Relaxed structures from a DFT study of these cases:
- a single Cu adatom on Ru(0001), with a full layer of H in fcc hollows
- a 2-atom Cu cluster on Ru(0001), with a full layer of H in fcc hollows
- a 3-atom Cu cluster on Ru(0001), with a full layer of H in fcc hollows
- a 4-atom Cu cluster on Ru(0001), with a full layer of H in fcc hollows
- a 5-atom Cu cluster on Ru(0001), with a full layer of H in fcc hollows
- a 6-atom Cu cluster on Ru(0001), with a full layer of H in fcc hollows

They can include metastable forms and reference structures, such as a clean host or a free molecule. Learned potentials proposed many of the starting structures, and made any amorphous part.

A slab (Cu5H16Ru64), relaxed in PBEsol with the first 32 atoms held:
85
Lattice="10.788 0 0 -5.394 9.3427 0 0 0 25.9" pbc="T T F"
Ru -0.002 1.559 2
Ru 2.695 1.559 2
Ru 5.392 1.559 2
Ru 8.089 1.559 2
Ru -1.35 3.894 2
Ru 1.347 3.894 2
Ru 4.044 3.894 2
Ru 6.741 3.894 2
Ru -2.699 6.23 2
Ru -0.002 6.23 2
Ru 2.695 6.23 2
Ru 5.392 6.23 2
Ru -4.047 8.566 2
Ru -1.35 8.566 2
Ru 1.347 8.566 2
Ru 4.044 8.566 2
Ru 1.347 0.78 4.126
Ru 4.044 0.78 4.126
Ru 6.741 0.78 4.126
Ru 9.438 0.78 4.126
Ru -0.002 3.116 4.126
Ru 2.695 3.116 4.126
Ru 5.392 3.116 4.126
Ru 8.089 3.116 4.126
Ru -1.35 5.452 4.126
Ru 1.347 5.452 4.126
Ru 4.044 5.452 4.126
Ru 6.741 5.452 4.126
Ru -2.699 7.787 4.126
Ru -0.002 7.787 4.126
Ru 2.695 7.787 4.126
Ru 5.392 7.787 4.126
Ru 2.693 1.546 6.192
Ru -0.002 1.558 6.231
Ru 5.393 1.56 6.241
Ru 8.088 1.558 6.228
Ru -1.351 3.895 6.231
Ru 1.333 3.887 6.206
Ru 4.061 3.9 6.219
Ru 6.736 3.894 6.227
Ru -0.014 6.234 6.193
Ru 2.708 6.243 6.22
Ru 5.395 6.231 6.209
Ru -1.35 8.566 6.236
Ru 1.348 8.566 6.242
Ru 4.041 8.562 6.227
Ru -2.692 6.233 6.25
Ru -4.042 8.57 6.25
Ru 2.687 3.099 8.229
Ru 1.328 5.453 8.229
Ru 6.761 0.792 8.329
Ru 9.422 0.776 8.322
Ru 8.078 3.104 8.322
Ru 4.093 5.48 8.34
Ru 6.741 5.46 8.325
Ru -2.704 7.784 8.341
Ru 5.4 7.783 8.325
Ru 1.343 0.784 8.353
Ru 4.036 0.794 8.356
Ru -0.006 3.113 8.38
Ru 5.4 3.107 8.378
Ru -1.349 5.447 8.353
Ru 0.006 7.774 8.356
Ru 2.692 7.799 8.378
H 2.714 4.684 9.22
H -0.045 9.319 9.348
H 9.434 2.336 9.361
H 6.742 2.362 9.387
H -2.698 4.687 9.356
H -4.047 7.009 9.381
H -5.383 9.338 9.356
H 2.717 9.334 9.387
H 2.687 0.072 9.492
H 5.361 4.637 9.487
H -1.294 6.966 9.492
H 3.997 7 9.487
H 4.443 2.141 9.639
H 1.376 7.452 9.639
H 0.971 2.231 9.667
H -0.282 4.401 9.667
Cu 2.664 1.782 10.387
Cu 3.883 3.874 10.44
Cu 0.176 6.091 10.387
Cu 2.598 6.101 10.44
Cu 1.404 3.927 10.473

A slab (Cu5H16Ru64), relaxed in RPBE with the first 32 atoms held:
85
Lattice="10.788 0 0 -5.394 9.3427 0 0 0 25.9" pbc="T T F"
Ru -0.002 1.559 2
Ru 2.695 1.559 2
Ru 5.392 1.559 2
Ru 8.089 1.559 2
Ru -1.35 3.894 2
Ru 1.347 3.894 2
Ru 4.044 3.894 2
Ru 6.741 3.894 2
Ru -2.699 6.23 2
Ru -0.002 6.23 2
Ru 2.695 6.23 2
Ru 5.392 6.23 2
Ru -4.047 8.566 2
Ru -1.35 8.566 2
Ru 1.347 8.566 2
Ru 4.044 8.566 2
Ru 1.347 0.78 4.126
Ru 4.044 0.78 4.126
Ru 6.741 0.78 4.126
Ru 9.438 0.78 4.126
Ru -0.002 3.116 4.126
Ru 2.695 3.116 4.126
Ru 5.392 3.116 4.126
Ru 8.089 3.116 4.126
Ru -1.35 5.452 4.126
Ru 1.347 5.452 4.126
Ru 4.044 5.452 4.126
Ru 6.741 5.452 4.126
Ru -2.699 7.787 4.126
Ru -0.002 7.787 4.126
Ru 2.695 7.787 4.126
Ru 5.392 7.787 4.126
Ru 1.347 3.88 6.236
Ru -0.003 1.564 6.292
Ru 2.697 1.564 6.292
Ru 5.397 1.556 6.287
Ru 8.085 1.556 6.287
Ru -1.351 3.895 6.295
Ru 4.045 3.895 6.295
Ru 6.741 3.892 6.281
Ru -2.695 6.228 6.282
Ru -0.013 6.234 6.272
Ru 2.707 6.234 6.272
Ru 5.389 6.228 6.282
Ru -4.047 8.566 6.306
Ru -1.354 8.567 6.258
Ru 1.347 8.574 6.287
Ru 4.047 8.567 6.258
Ru 1.347 5.441 8.325
Ru 1.347 0.771 8.44
Ru 4.036 0.778 8.424
Ru 9.446 0.778 8.424
Ru 5.41 3.11 8.43
Ru 8.072 3.11 8.43
Ru 6.741 5.445 8.425
Ru -2.705 7.793 8.43
Ru -0.042 7.798 8.435
Ru 2.736 7.798 8.435
Ru 5.398 7.793 8.43
Ru 6.741 0.79 8.492
Ru 0 3.115 8.463
Ru 2.694 3.115 8.463
Ru -1.359 5.442 8.489
Ru 4.053 5.442 8.489
H 1.347 7.001 9.387
H 0.002 0.002 9.498
H 2.692 0.002 9.498
H -1.33 2.321 9.479
H 4.023 2.321 9.479
H 6.741 2.317 9.525
H -2.705 4.69 9.499
H 5.399 4.691 9.499
H -4.047 7.013 9.478
H 5.415 0.025 9.583
H 8.066 0.025 9.583
H 1.347 2.382 9.617
H -1.343 6.971 9.61
H 4.037 6.972 9.61
H -0.374 4.531 9.794
H 3.068 4.53 9.795
Cu 1.347 4.054 10.58
Cu 0.035 6.192 10.655
Cu 2.659 6.192 10.654
Cu 1.346 8.446 10.692
Cu 1.346 6.85 12.576

A slab (Cu5H16Ru64), relaxed in PBEsol with the first 32 atoms held:
85
Lattice="10.788 0 0 -5.394 9.3427 0 0 0 25.9" pbc="T T F"
Ru -0.002 1.559 2
Ru 2.695 1.559 2
Ru 5.392 1.559 2
Ru 8.089 1.559 2
Ru -1.35 3.894 2
Ru 1.347 3.894 2
Ru 4.044 3.894 2
Ru 6.741 3.894 2
Ru -2.699 6.23 2
Ru -0.002 6.23 2
Ru 2.695 6.23 2
Ru 5.392 6.23 2
Ru -4.047 8.566 2
Ru -1.35 8.566 2
Ru 1.347 8.566 2
Ru 4.044 8.566 2
Ru 1.347 0.78 4.126
Ru 4.044 0.78 4.126
Ru 6.741 0.78 4.126
Ru 9.438 0.78 4.126
Ru -0.002 3.116 4.126
Ru 2.695 3.116 4.126
Ru 5.392 3.116 4.126
Ru 8.089 3.116 4.126
Ru -1.35 5.452 4.126
Ru 1.347 5.452 4.126
Ru 4.044 5.452 4.126
Ru 6.741 5.452 4.126
Ru -2.699 7.787 4.126
Ru -0.002 7.787 4.126
Ru 2.695 7.787 4.126
Ru 5.392 7.787 4.126
Ru -0.003 1.564 6.235
Ru 2.697 1.564 6.235
Ru 5.397 1.556 6.233
Ru 8.085 1.556 6.233
Ru -1.353 3.893 6.238
Ru 1.347 3.875 6.185
Ru 4.046 3.893 6.238
Ru 6.741 3.891 6.226
Ru -2.696 6.228 6.227
Ru -0.018 6.236 6.211
Ru 2.712 6.236 6.211
Ru 5.39 6.228 6.227
Ru -4.047 8.567 6.245
Ru -1.357 8.569 6.205
Ru 1.347 8.575 6.229
Ru 4.05 8.569 6.205
Ru 1.347 5.44 8.207
Ru 1.347 0.772 8.336
Ru 4.035 0.777 8.324
Ru 9.446 0.777 8.324
Ru 5.411 3.11 8.329
Ru 8.07 3.11 8.329
Ru 6.741 5.445 8.322
Ru -2.705 7.795 8.326
Ru -0.051 7.8 8.32
Ru 2.745 7.8 8.32
Ru 5.399 7.795 8.327
Ru 6.741 0.789 8.378
Ru 0 3.116 8.355
Ru 2.694 3.116 8.355
Ru -1.361 5.441 8.368
Ru 4.055 5.441 8.368
H 1.347 6.999 9.231
H 0.002 0.002 9.377
H 2.691 0.002 9.376
H -1.333 2.324 9.356
H 4.026 2.324 9.356
H 6.741 2.318 9.401
H -2.703 4.688 9.374
H 5.397 4.688 9.374
H -4.047 7.012 9.356
H 5.414 0.015 9.461
H 8.067 0.015 9.461
H 1.347 2.393 9.49
H -1.343 6.973 9.482
H 4.036 6.973 9.482
H -0.375 4.517 9.67
H 3.068 4.517 9.67
Cu 1.347 4.095 10.379
Cu 0.063 6.183 10.429
Cu 2.631 6.183 10.429
Cu 1.347 8.397 10.475
Cu 1.347 6.811 12.276

A slab (Cu6H16Ru64), relaxed in r2SCAN+rVV10 with the first 32 atoms held:
86
Lattice="10.788 0 0 -5.394 9.3427 0 0 0 25.9" pbc="T T F"
Ru -0.002 1.559 2
Ru 2.695 1.559 2
Ru 5.392 1.559 2
Ru 8.089 1.559 2
Ru -1.35 3.894 2
Ru 1.347 3.894 2
Ru 4.044 3.894 2
Ru 6.741 3.894 2
Ru -2.699 6.23 2
Ru -0.002 6.23 2
Ru 2.695 6.23 2
Ru 5.392 6.23 2
Ru -4.047 8.566 2
Ru -1.35 8.566 2
Ru 1.347 8.566 2
Ru 4.044 8.566 2
Ru 1.347 0.78 4.126
Ru 4.044 0.78 4.126
Ru 6.741 0.78 4.126
Ru 9.438 0.78 4.126
Ru -0.002 3.116 4.126
Ru 2.695 3.116 4.126
Ru 5.392 3.116 4.126
Ru 8.089 3.116 4.126
Ru -1.35 5.452 4.126
Ru 1.347 5.452 4.126
Ru 4.044 5.452 4.126
Ru 6.741 5.452 4.126
Ru -2.699 7.787 4.126
Ru -0.002 7.787 4.126
Ru 2.695 7.787 4.126
Ru 5.392 7.787 4.126
Ru 8.089 1.547 6.194
Ru -0.002 1.56 6.244
Ru 2.695 1.559 6.242
Ru 5.393 1.56 6.244
Ru -1.336 3.886 6.217
Ru 1.346 3.895 6.244
Ru 4.045 3.895 6.244
Ru 6.726 3.886 6.218
Ru -2.698 6.247 6.218
Ru 0.009 6.236 6.194
Ru 5.382 6.236 6.195
Ru -4.047 8.565 6.244
Ru -1.351 8.565 6.244
Ru 2.695 6.234 6.271
Ru 1.349 8.564 6.269
Ru 4.041 8.564 6.271
Ru 8.09 3.11 8.243
Ru -1.345 5.454 8.243
Ru 6.736 5.455 8.244
Ru 1.362 0.789 8.338
Ru 4.028 0.79 8.338
Ru 2.695 3.098 8.338
Ru 6.745 0.79 8.368
Ru 9.434 0.79 8.367
Ru 0.002 3.114 8.41
Ru 5.39 3.114 8.411
Ru 1.336 5.45 8.367
Ru 4.056 5.449 8.368
Ru -2.698 7.79 8.411
Ru -0.008 7.778 8.368
Ru 2.696 7.787 8.356
Ru 5.4 7.778 8.368
H 8.087 4.674 9.238
H 1.34 2.341 9.39
H 4.05 2.34 9.39
H 2.694 4.712 9.365
H -2.698 9.337 9.39
H 0.032 9.325 9.364
H 5.358 9.326 9.365
H 8.09 0.121 9.536
H 1.244 6.949 9.536
H 4.139 6.954 9.531
H -1.015 2.261 9.694
H 6.395 2.252 9.692
H 0.232 4.421 9.694
H 5.147 4.416 9.693
H -3.947 7.348 9.693
H -1.448 7.351 9.692
Cu 8.088 1.815 10.407
Cu -0.224 6.103 10.408
Cu 5.614 6.101 10.408
Cu -1.45 3.952 10.504
Cu 6.84 3.952 10.505
Cu -2.699 6.114 10.504

A slab (Cu6H16Ru64), relaxed in r2SCAN+rVV10 with the first 32 atoms held:
86
Lattice="10.788 0 0 -5.394 9.3427 0 0 0 25.9" pbc="T T F"
Ru -0.002 1.559 2
Ru 2.695 1.559 2
Ru 5.392 1.559 2
Ru 8.089 1.559 2
Ru -1.35 3.894 2
Ru 1.347 3.894 2
Ru 4.044 3.894 2
Ru 6.741 3.894 2
Ru -2.699 6.23 2
Ru -0.002 6.23 2
Ru 2.695 6.23 2
Ru 5.392 6.23 2
Ru -4.047 8.566 2
Ru -1.35 8.566 2
Ru 1.347 8.566 2
Ru 4.044 8.566 2
Ru 1.347 0.78 4.126
Ru 4.044 0.78 4.126
Ru 6.741 0.78 4.126
Ru 9.438 0.78 4.126
Ru -0.002 3.116 4.126
Ru 2.695 3.116 4.126
Ru 5.392 3.116 4.126
Ru 8.089 3.116 4.126
Ru -1.35 5.452 4.126
Ru 1.347 5.452 4.126
Ru 4.044 5.452 4.126
Ru 6.741 5.452 4.126
Ru -2.699 7.787 4.126
Ru -0.002 7.787 4.126
Ru 2.695 7.787 4.126
Ru 5.392 7.787 4.126
Ru -0.015 1.573 6.224
Ru 2.712 1.567 6.193
Ru 8.085 1.561 6.212
Ru -1.347 3.891 6.236
Ru 1.347 3.894 6.25
Ru -2.698 6.229 6.242
Ru -0.001 6.23 6.238
Ru 2.696 6.23 6.25
Ru 5.394 6.211 6.193
Ru -4.033 8.557 6.207
Ru -1.349 8.565 6.242
Ru 1.352 8.565 6.236
Ru 4.025 8.57 6.224
Ru 5.387 1.561 6.263
Ru 4.041 3.896 6.251
Ru 6.736 3.898 6.263
Ru 1.359 0.773 8.225
Ru 5.405 7.781 8.225
Ru 6.742 0.789 8.34
Ru 9.396 0.805 8.349
Ru 8.082 3.111 8.34
Ru -1.332 5.446 8.336
Ru 1.328 5.462 8.34
Ru 0.012 7.775 8.336
Ru 4.041 0.778 8.371
Ru 0.002 3.125 8.394
Ru 2.69 3.105 8.376
Ru 5.4 3.112 8.353
Ru 4.051 5.462 8.376
Ru 6.741 5.455 8.371
Ru -2.693 7.784 8.399
Ru 2.689 7.779 8.394
H 10.785 0.003 9.247
H 5.392 0.021 9.367
H 6.743 2.336 9.4
H 2.74 4.647 9.367
H -0.021 4.659 9.401
H 8.072 4.664 9.367
H -1.342 7.004 9.373
H 1.349 7.033 9.401
H -1.298 2.328 9.505
H 3.966 2.285 9.524
H 5.399 4.766 9.524
H 2.73 9.304 9.505
H 1.303 2.723 9.676
H -3.682 6.883 9.702
H 3.688 6.856 9.677
H -2.41 9.088 9.704
Cu 2.502 1.419 10.407
Cu 5.417 6.469 10.408
Cu 0.064 1.468 10.475
Cu -4.055 8.571 10.459
Cu 4.153 8.554 10.474
Cu -5.277 9.271 12.283

A slab (Cu6H16Ru64), relaxed in r2SCAN+rVV10 with the first 32 atoms held:
86
Lattice="10.788 0 0 -5.394 9.3427 0 0 0 25.9" pbc="T T F"
Ru -0.002 1.559 2
Ru 2.695 1.559 2
Ru 5.392 1.559 2
Ru 8.089 1.559 2
Ru -1.35 3.894 2
Ru 1.347 3.894 2
Ru 4.044 3.894 2
Ru 6.741 3.894 2
Ru -2.699 6.23 2
Ru -0.002 6.23 2
Ru 2.695 6.23 2
Ru 5.392 6.23 2
Ru -4.047 8.566 2
Ru -1.35 8.566 2
Ru 1.347 8.566 2
Ru 4.044 8.566 2
Ru 1.347 0.78 4.126
Ru 4.044 0.78 4.126
Ru 6.741 0.78 4.126
Ru 9.438 0.78 4.126
Ru -0.002 3.116 4.126
Ru 2.695 3.116 4.126
Ru 5.392 3.116 4.126
Ru 8.089 3.116 4.126
Ru -1.35 5.452 4.126
Ru 1.347 5.452 4.126
Ru 4.044 5.452 4.126
Ru 6.741 5.452 4.126
Ru -2.699 7.787 4.126
Ru -0.002 7.787 4.126
Ru 2.695 7.787 4.126
Ru 5.392 7.787 4.126
Ru 2.692 1.544 6.194
Ru -0.003 1.557 6.242
Ru 8.088 1.557 6.237
Ru -1.353 3.895 6.237
Ru 1.333 3.885 6.207
Ru 4.058 3.9 6.222
Ru 6.737 3.895 6.231
Ru -0.02 6.238 6.195
Ru 2.708 6.246 6.227
Ru 5.394 6.234 6.215
Ru -1.35 8.567 6.243
Ru 4.038 8.561 6.237
Ru 5.392 1.558 6.251
Ru -2.692 6.234 6.266
Ru -4.044 8.569 6.26
Ru 1.347 8.566 6.25
Ru 2.681 3.106 8.224
Ru 1.329 5.444 8.233
Ru 6.761 0.792 8.341
Ru 9.419 0.776 8.335
Ru 8.076 3.105 8.332
Ru 6.74 5.462 8.337
Ru 5.396 7.784 8.34
Ru 1.353 0.788 8.379
Ru 4.026 0.795 8.379
Ru -0.012 3.122 8.397
Ru 5.404 3.111 8.381
Ru -1.351 5.448 8.367
Ru 4.089 5.474 8.355
Ru -2.707 7.79 8.352
Ru 0.003 7.783 8.37
Ru 2.691 7.797 8.403
H 2.707 4.653 9.264
H 0.017 0.001 9.368
H 9.435 2.329 9.371
H 6.738 2.361 9.398
H -2.701 4.695 9.366
H 6.741 7.008 9.397
H -0.052 9.324 9.363
H 2.718 9.33 9.406
H 2.687 0.123 9.542
H 5.374 4.639 9.508
H -1.282 6.962 9.518
H 3.981 6.99 9.516
H 1.031 2.229 9.638
H 4.383 2.166 9.618
H -0.302 4.387 9.713
H 1.372 7.42 9.662
Cu 3.979 3.899 10.444
Cu 0.165 6.118 10.394
Cu 2.675 1.819 10.468
Cu 1.335 3.957 10.468
Cu 2.607 6.079 10.484
Cu 2.656 3.485 12.305

A slab (Cu6H16Ru64), relaxed in RPBE with the first 32 atoms held:
86
Lattice="10.788 0 0 -5.394 9.3427 0 0 0 25.9" pbc="T T F"
Ru -0.002 1.559 2
Ru 2.695 1.559 2
Ru 5.392 1.559 2
Ru 8.089 1.559 2
Ru -1.35 3.894 2
Ru 1.347 3.894 2
Ru 4.044 3.894 2
Ru 6.741 3.894 2
Ru -2.699 6.23 2
Ru -0.002 6.23 2
Ru 2.695 6.23 2
Ru 5.392 6.23 2
Ru -4.047 8.566 2
Ru -1.35 8.566 2
Ru 1.347 8.566 2
Ru 4.044 8.566 2
Ru 1.347 0.78 4.126
Ru 4.044 0.78 4.126
Ru 6.741 0.78 4.126
Ru 9.438 0.78 4.126
Ru -0.002 3.116 4.126
Ru 2.695 3.116 4.126
Ru 5.392 3.116 4.126
Ru 8.089 3.116 4.126
Ru -1.35 5.452 4.126
Ru 1.347 5.452 4.126
Ru 4.044 5.452 4.126
Ru 6.741 5.452 4.126
Ru -2.699 7.787 4.126
Ru -0.002 7.787 4.126
Ru 2.695 7.787 4.126
Ru 5.392 7.787 4.126
Ru 8.09 1.551 6.243
Ru 0.005 6.234 6.243
Ru 5.386 6.234 6.243
Ru -0.003 1.56 6.29
Ru 2.696 1.559 6.288
Ru 5.394 1.56 6.29
Ru -1.34 3.889 6.276
Ru 1.345 3.896 6.29
Ru 4.045 3.896 6.289
Ru 6.731 3.889 6.276
Ru -2.698 6.242 6.276
Ru 2.695 6.231 6.319
Ru -4.047 8.564 6.29
Ru -1.35 8.564 6.29
Ru 1.348 8.565 6.318
Ru 4.043 8.565 6.319
Ru 1.361 0.788 8.423
Ru 4.03 0.788 8.423
Ru 2.695 3.1 8.423
Ru 8.089 3.11 8.354
Ru -1.345 5.455 8.354
Ru 6.736 5.455 8.354
Ru 2.696 7.787 8.442
Ru 6.742 0.79 8.461
Ru 9.437 0.789 8.46
Ru 0.001 3.115 8.518
Ru 5.39 3.115 8.518
Ru 1.339 5.448 8.46
Ru 4.053 5.448 8.46
Ru -2.698 7.79 8.518
Ru -0.009 7.781 8.461
Ru 5.4 7.781 8.46
H -2.699 4.673 9.377
H 1.344 2.339 9.5
H 4.046 2.339 9.5
H 2.695 4.707 9.479
H -2.699 9.342 9.5
H 0.029 9.326 9.479
H 5.362 9.327 9.479
H 8.089 0.078 9.623
H 1.281 6.971 9.624
H 4.109 6.97 9.623
H -0.973 2.244 9.795
H 6.363 2.241 9.794
H 0.268 4.391 9.798
H 5.121 4.392 9.796
H -3.941 7.384 9.794
H -1.456 7.386 9.795
Cu 8.09 1.766 10.592
Cu -0.18 6.126 10.591
Cu 5.572 6.126 10.591
Cu -1.421 3.936 10.717
Cu 6.813 3.936 10.718
Cu -2.698 6.147 10.717

A slab (Cu6H16Ru64), relaxed in PBEsol with the first 32 atoms held:
86
Lattice="10.788 0 0 -5.394 9.3427 0 0 0 25.9" pbc="T T F"
Ru -0.002 1.559 2
Ru 2.695 1.559 2
Ru 5.392 1.559 2
Ru 8.089 1.559 2
Ru -1.35 3.894 2
Ru 1.347 3.894 2
Ru 4.044 3.894 2
Ru 6.741 3.894 2
Ru -2.699 6.23 2
Ru -0.002 6.23 2
Ru 2.695 6.23 2
Ru 5.392 6.23 2
Ru -4.047 8.566 2
Ru -1.35 8.566 2
Ru 1.347 8.566 2
Ru 4.044 8.566 2
Ru 1.347 0.78 4.126
Ru 4.044 0.78 4.126
Ru 6.741 0.78 4.126
Ru 9.438 0.78 4.126
Ru -0.002 3.116 4.126
Ru 2.695 3.116 4.126
Ru 5.392 3.116 4.126
Ru 8.089 3.116 4.126
Ru -1.35 5.452 4.126
Ru 1.347 5.452 4.126
Ru 4.044 5.452 4.126
Ru 6.741 5.452 4.126
Ru -2.699 7.787 4.126
Ru -0.002 7.787 4.126
Ru 2.695 7.787 4.126
Ru 5.392 7.787 4.126
Ru 8.089 1.547 6.191
Ru -0.002 1.559 6.235
Ru 2.696 1.559 6.233
Ru 5.393 1.559 6.235
Ru -1.337 3.887 6.21
Ru 1.346 3.895 6.235
Ru 4.044 3.895 6.235
Ru 6.728 3.887 6.21
Ru -2.698 6.245 6.21
Ru 0.009 6.236 6.191
Ru 5.382 6.236 6.191
Ru -4.048 8.565 6.235
Ru -1.35 8.565 6.235
Ru 2.695 6.233 6.257
Ru 1.349 8.564 6.257
Ru 4.041 8.564 6.257
Ru 8.089 3.112 8.234
Ru -1.346 5.454 8.234
Ru 6.738 5.454 8.234
Ru 1.363 0.789 8.325
Ru 4.028 0.79 8.325
Ru 2.696 3.098 8.325
Ru 2.696 7.787 8.345
Ru 6.743 0.791 8.356
Ru 9.436 0.791 8.356
Ru 0.002 3.114 8.386
Ru 5.389 3.114 8.386
Ru 1.337 5.448 8.356
Ru 4.054 5.448 8.356
Ru -2.698 7.791 8.386
Ru -0.01 7.78 8.356
Ru 5.401 7.78 8.356
H -2.699 4.673 9.251
H 1.341 2.341 9.376
H 4.05 2.341 9.376
H 2.695 4.706 9.356
H -2.699 9.338 9.376
H 0.027 9.327 9.356
H 5.364 9.328 9.356
H 8.089 0.08 9.492
H 1.278 6.97 9.492
H 4.112 6.969 9.492
H -0.996 2.218 9.66
H 6.386 2.216 9.659
H 0.279 4.425 9.66
H 5.111 4.426 9.66
H -3.974 7.376 9.659
H -1.424 7.377 9.659
Cu 8.089 1.817 10.386
Cu -0.226 6.101 10.387
Cu 5.616 6.101 10.386
Cu -1.447 3.95 10.478
Cu 6.837 3.95 10.478
Cu -2.699 6.119 10.478

A slab (Cu6H16Ru64), relaxed in RPBE with the first 32 atoms held:
86
Lattice="10.788 0 0 -5.394 9.3427 0 0 0 25.9" pbc="T T F"
Ru -0.002 1.559 2
Ru 2.695 1.559 2
Ru 5.392 1.559 2
Ru 8.089 1.559 2
Ru -1.35 3.894 2
Ru 1.347 3.894 2
Ru 4.044 3.894 2
Ru 6.741 3.894 2
Ru -2.699 6.23 2
Ru -0.002 6.23 2
Ru 2.695 6.23 2
Ru 5.392 6.23 2
Ru -4.047 8.566 2
Ru -1.35 8.566 2
Ru 1.347 8.566 2
Ru 4.044 8.566 2
Ru 1.347 0.78 4.126
Ru 4.044 0.78 4.126
Ru 6.741 0.78 4.126
Ru 9.438 0.78 4.126
Ru -0.002 3.116 4.126
Ru 2.695 3.116 4.126
Ru 5.392 3.116 4.126
Ru 8.089 3.116 4.126
Ru -1.35 5.452 4.126
Ru 1.347 5.452 4.126
Ru 4.044 5.452 4.126
Ru 6.741 5.452 4.126
Ru -2.699 7.787 4.126
Ru -0.002 7.787 4.126
Ru 2.695 7.787 4.126
Ru 5.392 7.787 4.126
Ru 2.708 1.564 6.241
Ru 5.394 6.217 6.241
Ru -0.011 1.569 6.279
Ru 5.387 1.56 6.312
Ru 8.088 1.559 6.261
Ru -1.347 3.892 6.282
Ru 1.346 3.893 6.298
Ru 4.04 3.897 6.298
Ru 6.738 3.899 6.312
Ru -2.699 6.23 6.289
Ru -0.001 6.23 6.286
Ru 2.696 6.231 6.298
Ru -4.038 8.56 6.266
Ru -1.35 8.566 6.289
Ru 1.351 8.565 6.282
Ru 4.03 8.569 6.279
Ru 1.358 0.774 8.335
Ru 5.403 7.781 8.335
Ru 6.74 0.786 8.426
Ru 5.399 3.112 8.438
Ru 8.084 3.113 8.426
Ru -1.335 5.446 8.423
Ru 1.331 5.461 8.429
Ru 0.011 7.777 8.423
Ru 4.044 0.778 8.463
Ru 9.403 0.8 8.457
Ru 0.001 3.124 8.494
Ru 2.692 3.108 8.466
Ru 4.049 5.458 8.466
Ru 6.743 5.453 8.463
Ru -2.694 7.785 8.51
Ru 2.689 7.781 8.494
H 0.002 0 9.402
H 5.395 0.02 9.479
H 6.743 2.336 9.499
H 2.738 4.648 9.482
H -0.024 4.663 9.51
H 8.075 4.661 9.479
H -1.338 7.002 9.487
H 1.344 7.033 9.51
H -1.31 2.338 9.614
H 3.99 2.299 9.623
H 5.399 4.739 9.623
H 2.714 9.308 9.613
H 1.296 2.742 9.774
H -3.663 6.88 9.811
H 3.668 6.851 9.774
H -2.396 9.073 9.814
Cu 2.546 1.447 10.584
Cu 5.415 6.417 10.584
Cu 0.051 1.503 10.674
Cu 4.118 8.549 10.672
Cu -4.034 8.559 10.666
Cu -5.291 9.279 12.561

A slab (Cu6H16Ru64), relaxed in PBEsol with the first 32 atoms held:
86
Lattice="10.788 0 0 -5.394 9.3427 0 0 0 25.9" pbc="T T F"
Ru -0.002 1.559 2
Ru 2.695 1.559 2
Ru 5.392 1.559 2
Ru 8.089 1.559 2
Ru -1.35 3.894 2
Ru 1.347 3.894 2
Ru 4.044 3.894 2
Ru 6.741 3.894 2
Ru -2.699 6.23 2
Ru -0.002 6.23 2
Ru 2.695 6.23 2
Ru 5.392 6.23 2
Ru -4.047 8.566 2
Ru -1.35 8.566 2
Ru 1.347 8.566 2
Ru 4.044 8.566 2
Ru 1.347 0.78 4.126
Ru 4.044 0.78 4.126
Ru 6.741 0.78 4.126
Ru 9.438 0.78 4.126
Ru -0.002 3.116 4.126
Ru 2.695 3.116 4.126
Ru 5.392 3.116 4.126
Ru 8.089 3.116 4.126
Ru -1.35 5.452 4.126
Ru 1.347 5.452 4.126
Ru 4.044 5.452 4.126
Ru 6.741 5.452 4.126
Ru -2.699 7.787 4.126
Ru -0.002 7.787 4.126
Ru 2.695 7.787 4.126
Ru 5.392 7.787 4.126
Ru -0.014 1.571 6.218
Ru 2.711 1.566 6.19
Ru 8.085 1.561 6.207
Ru -1.348 3.892 6.227
Ru 1.347 3.895 6.241
Ru 4.041 3.896 6.241
Ru -2.697 6.228 6.233
Ru 0 6.229 6.23
Ru 2.696 6.23 6.241
Ru 5.394 6.213 6.19
Ru -4.035 8.558 6.201
Ru -1.348 8.566 6.232
Ru 1.351 8.565 6.227
Ru 4.027 8.571 6.218
Ru 5.388 1.56 6.251
Ru 6.737 3.898 6.251
Ru 1.357 0.772 8.218
Ru 5.405 7.782 8.218
Ru 6.74 0.788 8.326
Ru 9.396 0.804 8.337
Ru 5.399 3.112 8.338
Ru 8.082 3.113 8.326
Ru -1.333 5.446 8.323
Ru 1.329 5.462 8.33
Ru 0.012 7.776 8.323
Ru 4.044 0.778 8.355
Ru 0.001 3.125 8.375
Ru 2.69 3.107 8.36
Ru 4.049 5.46 8.36
Ru 6.743 5.453 8.355
Ru -2.692 7.783 8.377
Ru 2.689 7.781 8.375
H 0 0.001 9.256
H 5.393 0.016 9.357
H 6.742 2.337 9.381
H -0.02 4.66 9.386
H 2.732 4.652 9.359
H 8.077 4.665 9.357
H -1.342 7.004 9.36
H 1.349 7.031 9.387
H -1.311 2.335 9.485
H 3.983 2.294 9.496
H 5.399 4.747 9.496
H 2.717 9.311 9.485
H 1.303 2.735 9.65
H 3.678 6.848 9.65
H -3.664 6.87 9.675
H -2.388 9.081 9.676
Cu 2.508 1.418 10.384
Cu 5.42 6.463 10.385
Cu 4.153 8.549 10.45
Cu -4.047 8.566 10.436
Cu 0.067 1.471 10.45
Cu -5.276 9.274 12.256
